Relaxed surfaces of PdNi7 (Fm-3m)

Miller indices refer to the conventional cell with roughly a = 7.1 Å. A slab's termination, or an adsorbate's site, needn't be the most stable one. Unless it was free, the lattice is the bulk crystal's, which may come from another functional.

A (111) slab with Pd8 beyond the crystal's formula (28 Ni and 12 Pd atoms, net moment 27 μB), relaxed in r2SCAN:
40
Lattice="5.0207 0 0 0 8.6961 0 0 0 22.4787" pbc="T T F"
Pd 2.51 1.575 7.014
Pd 0 5.699 7.021
Pd 1.248 8.016 7.018
Pd 3.773 8.016 7.018
Pd 2.51 5.683 7.054
Ni 0 1.539 7.191
Ni 1.209 3.584 7.229
Ni 3.812 3.584 7.229
Ni 1.271 0.754 9.155
Ni 3.749 0.754 9.155
Ni 0 2.896 9.247
Ni 2.51 2.89 9.204
Ni 1.232 5.068 9.2
Ni 3.789 5.068 9.2
Ni 0 7.215 9.151
Ni 2.51 7.245 9.196
Pd 0 -0.001 11.215
Ni 1.255 2.174 11.239
Ni 3.766 2.174 11.239
Ni 1.255 6.522 11.239
Ni 3.766 6.522 11.239
Ni 2.51 8.688 11.225
Pd 2.51 4.349 11.264
Ni 0 4.356 11.254
Ni 2.51 1.452 13.232
Ni 0 1.458 13.275
Ni 1.239 3.594 13.324
Ni 3.782 3.594 13.324
Ni 0 5.799 13.282
Ni 2.51 5.829 13.327
Ni 1.279 7.976 13.278
Ni 3.742 7.976 13.278
Ni 1.302 0.764 15.25
Ni 3.719 0.764 15.25
Ni 2.51 2.809 15.288
Pd 0 7.361 15.425
Pd 0 2.773 15.464
Pd 1.263 5.028 15.461
Pd 3.758 5.028 15.461
Pd 2.51 7.345 15.457

A (111) slab with NiPd3 beyond the crystal's formula (15 Ni and 5 Pd atoms, net moment 14 μB), relaxed in r2SCAN:
20
Lattice="5.0207 0 0 -2.5103 4.348 0 0 0 22.4787" pbc="T T F"
Pd 2.511 1.449 7.029
Pd -1.255 3.623 7.062
Ni 0.002 1.452 7.191
Ni 1.254 3.62 7.191
Ni 1.27 0.744 9.184
Ni 3.753 0.732 9.174
Ni 0.004 2.896 9.217
Ni 2.501 2.877 9.184
Pd 0 0 11.239
Ni 2.51 0 11.239
Ni -1.255 2.174 11.239
Ni 1.255 2.174 11.239
Ni 0.009 1.471 13.294
Ni 2.506 1.452 13.261
Ni -1.243 3.616 13.305
Ni 1.241 3.604 13.294
Ni 1.256 0.728 15.288
Ni 2.508 2.896 15.288
Pd 3.766 0.725 15.417
Pd -0.001 2.899 15.449

A (111) slab with Ni3Pd beyond the crystal's formula (17 Ni and 3 Pd atoms, net moment 15.2 μB), relaxed in r2SCAN:
20
Lattice="5.0207 0 0 -2.5103 4.348 0 0 0 22.4787" pbc="T T F"
Pd 2.51 1.449 7.047
Ni 0 1.452 7.205
Ni -1.253 3.622 7.205
Ni 1.253 3.622 7.205
Ni 1.267 0.731 9.175
Ni 3.754 0.731 9.175
Ni 0 2.899 9.201
Ni 2.51 2.885 9.175
Pd 0 0 11.239
Ni 2.51 0 11.239
Ni -1.255 2.174 11.239
Ni 1.255 2.174 11.239
Ni 2.51 1.449 13.278
Ni 0 1.463 13.304
Ni -1.243 3.617 13.304
Ni 1.243 3.617 13.304
Ni 1.257 0.726 15.274
Ni 3.763 0.726 15.274
Ni 2.51 2.896 15.274
Pd 0 2.899 15.432

A (111) slab with Ni6Pd6 beyond the crystal's formula (13 Ni and 7 Pd atoms, net moment 12.8 μB), relaxed in r2SCAN:
20
Lattice="5.0207 0 0 -2.5103 4.348 0 0 0 22.4787" pbc="T T F"
Pd 2.511 1.45 7.006
Pd 0.001 1.45 7.045
Pd -1.254 3.624 7.045
Ni 1.253 3.622 7.183
Ni 1.281 0.74 9.187
Ni 3.743 0.73 9.183
Ni 0.005 2.901 9.23
Ni 2.503 2.877 9.183
Pd 0 0 11.239
Ni 2.51 0 11.239
Ni -1.255 2.174 11.239
Ni 1.255 2.174 11.239
Ni 2.506 1.447 13.249
Ni 0.007 1.472 13.296
Ni -1.232 3.619 13.296
Ni 1.229 3.608 13.292
Ni 1.257 0.726 15.296
Pd 3.764 0.724 15.434
Pd 2.509 2.898 15.434
Pd -0.001 2.898 15.472

A (111) slab with Pd4 beyond the crystal's formula (14 Ni and 6 Pd atoms, net moment 13.3 μB), relaxed in r2SCAN:
20
Lattice="5.0207 0 0 -2.5103 4.348 0 0 0 22.4787" pbc="T T F"
Pd 3.765 0.725 6.915
Pd 0.004 2.896 7.048
Ni 1.281 0.738 7.115
Ni 2.512 2.87 7.115
Ni 2.529 0.001 9.212
Ni 1.276 2.162 9.212
Ni 3.774 2.157 9.212
Pd -2.491 4.337 9.189
Ni 0 1.449 11.239
Ni 2.51 1.449 11.239
Ni -1.255 3.623 11.239
Ni 1.255 3.623 11.239
Ni 1.247 0.742 13.266
Ni 3.744 0.737 13.267
Pd -0.019 2.91 13.29
Ni 2.491 2.897 13.266
Ni 2.509 0.029 15.364
Pd 5.017 0.002 15.43
Ni 3.74 2.161 15.364
Pd 1.256 2.174 15.564

A (111) slab with Ni2Pd2 beyond the crystal's formula (16 Ni and 4 Pd atoms, net moment 14.5 μB), relaxed in r2SCAN:
20
Lattice="5.0207 0 0 -2.5103 4.348 0 0 0 22.4787" pbc="T T F"
Ni 1.289 0.744 7.13
Ni 3.731 0.744 7.13
Pd 0 2.899 7.057
Ni 2.51 2.859 7.13
Pd 0 0 9.18
Ni 2.51 0.015 9.201
Ni 1.268 2.167 9.201
Ni 3.753 2.167 9.201
Ni 0 1.449 11.239
Ni 2.51 1.449 11.239
Ni -1.255 3.623 11.239
Ni 1.255 3.623 11.239
Ni 1.268 0.732 13.277
Ni 3.753 0.732 13.277
Pd 0 2.899 13.299
Ni 2.51 2.884 13.277
Ni 2.51 0.04 15.349
Ni 1.289 2.154 15.349
Ni 3.731 2.154 15.349
Pd 0 0 15.422

A (111) slab with Ni8 beyond the crystal's formula (36 Ni and 4 Pd atoms, net moment 30.6 μB), relaxed in r2SCAN:
40
Lattice="5.0207 0 0 0 8.6961 0 0 0 22.4787" pbc="T T F"
Pd 2.51 1.449 7.039
Ni 0 1.454 7.204
Ni 1.233 3.677 7.213
Ni 3.788 3.677 7.213
Ni 0 5.798 7.221
Ni 2.51 5.797 7.231
Ni 1.239 7.915 7.221
Ni 3.782 7.915 7.221
Ni 1.267 0.728 9.164
Ni 3.754 0.728 9.164
Ni 0 2.902 9.196
Ni 2.51 2.891 9.16
Ni 1.237 5.086 9.181
Ni 3.783 5.086 9.181
Ni 0 7.222 9.182
Ni 2.51 7.245 9.212
Pd 0 0.01 11.233
Ni 2.51 0.001 11.239
Ni 1.255 2.174 11.239
Ni 3.766 2.174 11.239
Ni 0 4.347 11.24
Pd 2.51 4.338 11.245
Ni 1.255 6.522 11.239
Ni 3.766 6.522 11.239
Ni 2.51 1.446 13.282
Ni 0 1.457 13.319
Ni 1.243 3.62 13.315
Ni 3.777 3.62 13.315
Ni 0 5.799 13.267
Ni 2.51 5.822 13.296
Ni 1.273 7.958 13.298
Ni 3.748 7.958 13.298
Ni 0 7.247 15.248
Ni 1.277 0.671 15.266
Ni 3.743 0.671 15.266
Ni 2.51 2.894 15.275
Ni 1.272 5.13 15.258
Ni 3.749 5.13 15.258
Ni 2.51 7.246 15.258
Pd 0 2.9 15.44

A (111) slab with Ni5Pd7 beyond the crystal's formula (12 Ni and 8 Pd atoms, net moment 12 μB), relaxed in r2SCAN:
20
Lattice="5.0207 0 0 -2.5103 4.348 0 0 0 22.4787" pbc="T T F"
Pd 3.771 0.734 6.887
Pd 2.521 2.899 6.887
Pd 0.011 2.905 7.046
Ni 1.281 0.74 7.093
Pd 0.018 0.01 9.188
Ni 2.529 0.014 9.206
Ni -1.255 2.174 9.22
Ni 1.276 2.184 9.206
Ni 0 1.449 11.239
Ni 2.51 1.449 11.239
Ni -1.255 3.623 11.239
Ni 1.255 3.623 11.239
Ni 1.255 0.724 13.259
Ni 3.744 0.715 13.273
Pd -0.018 2.888 13.291
Ni 2.491 2.885 13.273
Ni 3.739 2.159 15.386
Pd 2.499 4.342 15.433
Pd 2.499 0 15.592
Pd 1.25 2.164 15.592
